Relaxed structures: P42/mnm TiO2(110) on Cccm SrGa2Te4(010)

4 cells of TiO2(110) on 1 of SrGa2Te4(010), with [1-10] along [100]; the film is strained by +3.6% and −1.0% in the plane and +0.4% along its normal. The learned potential PET-MAD placed the film on the substrate, for up to three pairs of terminations. DFT then relaxed up to 6 Å on each side of the interface, with the rest of the substrate held and the rest of the film rigid, and the same atoms of each slab alone.

The strained slab of P42/mnm TiO2(110) alone (96 O and 48 Ti atoms), relaxed in r2SCAN+rVV10:
144
Lattice="6.7235 0 0 0 11.715 0 0 0 32" pbc="T T F"
O 5.493 1.594 6.637
O 5.495 4.522 6.636
O 5.495 7.451 6.636
O 5.494 10.38 6.637
O 0.883 0.129 7.747
O 3.38 0.129 7.728
Ti 5.44 0.129 7.71
O 0.883 3.059 7.746
O 3.381 3.058 7.73
Ti 5.458 3.058 7.71
O 0.881 5.987 7.746
O 3.381 5.987 7.73
Ti 5.484 5.987 7.71
O 0.883 8.915 7.746
O 3.381 8.916 7.73
Ti 5.461 8.915 7.71
Ti 2.106 1.595 8.037
Ti 2.127 4.524 8.037
Ti 2.126 7.452 8.037
Ti 2.109 10.38 8.037
O 5.487 1.594 9.165
O 5.49 4.523 9.165
O 5.49 7.452 9.165
O 5.487 10.38 9.166
O 2.151 1.595 9.856
O 2.155 4.524 9.856
O 2.155 7.452 9.856
O 2.151 10.381 9.856
Ti 5.637 1.594 11.025
Ti 5.638 4.522 11.025
Ti 5.639 7.451 11.025
Ti 5.637 10.38 11.025
O 0.093 0.13 11.114
O 4.17 0.131 11.139
O 0.093 3.059 11.114
O 4.17 3.059 11.139
O 0.094 5.987 11.114
O 4.171 5.988 11.139
O 0.093 8.917 11.114
O 4.171 8.917 11.139
Ti 2.352 0.131 11.2
Ti 2.352 3.059 11.2
Ti 2.353 5.988 11.2
Ti 2.353 8.917 11.2
O 2.142 1.595 12.382
O 2.142 4.524 12.382
O 2.142 7.452 12.382
O 2.142 10.381 12.382
O 5.506 1.595 13.106
O 5.506 4.524 13.106
O 5.506 7.453 13.106
O 5.506 10.382 13.106
O 0.84 0.126 14.373
O 3.448 0.136 14.37
Ti 5.507 0.131 14.373
Ti 2.145 1.596 14.373
O 0.84 3.054 14.373
O 3.448 3.065 14.37
Ti 5.507 3.059 14.373
Ti 2.145 4.525 14.373
O 0.84 5.983 14.373
O 3.448 5.994 14.37
Ti 5.507 5.988 14.373
Ti 2.145 7.454 14.373
O 0.84 8.912 14.373
O 3.448 8.922 14.37
Ti 5.507 8.917 14.373
Ti 2.145 10.382 14.373
O 5.504 1.595 15.638
O 5.504 4.524 15.638
O 5.504 7.452 15.638
O 5.504 10.381 15.638
O 2.144 1.595 16.362
O 2.144 4.524 16.362
O 2.144 7.453 16.362
O 2.144 10.382 16.362
O 0.086 0.136 17.626
Ti 2.146 0.131 17.628
O 4.202 0.126 17.629
Ti 5.506 1.596 17.628
O 0.086 3.065 17.626
Ti 2.146 3.059 17.628
O 4.202 3.054 17.629
Ti 5.506 4.525 17.628
O 0.086 5.994 17.626
Ti 2.146 5.988 17.628
O 4.202 5.983 17.629
Ti 5.506 7.454 17.628
O 0.086 8.922 17.626
Ti 2.146 8.917 17.628
O 4.202 8.912 17.629
Ti 5.506 10.382 17.628
O 2.142 1.595 18.894
O 2.142 4.524 18.894
O 2.142 7.452 18.894
O 2.142 10.381 18.894
O 5.506 1.595 19.618
O 5.506 4.524 19.618
O 5.506 7.453 19.618
O 5.506 10.382 19.618
Ti 5.723 0.132 20.794
Ti 5.723 3.061 20.794
Ti 5.723 5.989 20.794
Ti 5.723 8.918 20.794
O 0.812 0.129 20.865
O 3.463 0.13 20.891
O 0.812 3.058 20.865
O 3.463 3.059 20.891
O 0.812 5.987 20.865
O 3.463 5.988 20.891
O 0.812 8.915 20.865
O 3.463 8.917 20.891
Ti 2.282 1.598 20.98
Ti 2.282 4.527 20.98
Ti 2.282 7.456 20.98
Ti 2.282 10.384 20.98
O 5.521 1.594 22.137
O 5.521 4.523 22.137
O 5.521 7.452 22.137
O 5.521 10.38 22.137
O 2.122 1.594 22.838
O 2.122 4.523 22.838
O 2.122 7.451 22.838
O 2.122 10.38 22.838
Ti 5.486 1.596 23.949
Ti 5.486 4.524 23.949
Ti 5.486 7.453 23.949
Ti 5.486 10.382 23.949
O 4.239 0.125 24.243
O 4.239 3.054 24.243
O 4.239 5.983 24.243
O 4.239 8.912 24.243
O 0.02 0.127 24.266
Ti 2.112 0.127 24.295
O 0.02 3.055 24.266
Ti 2.112 3.056 24.295
O 0.02 5.984 24.266
Ti 2.112 5.985 24.295
O 0.02 8.913 24.266
Ti 2.112 8.913 24.295
O 2.134 1.592 25.369
O 2.134 4.521 25.369
O 2.134 7.449 25.369
O 2.134 10.378 25.369
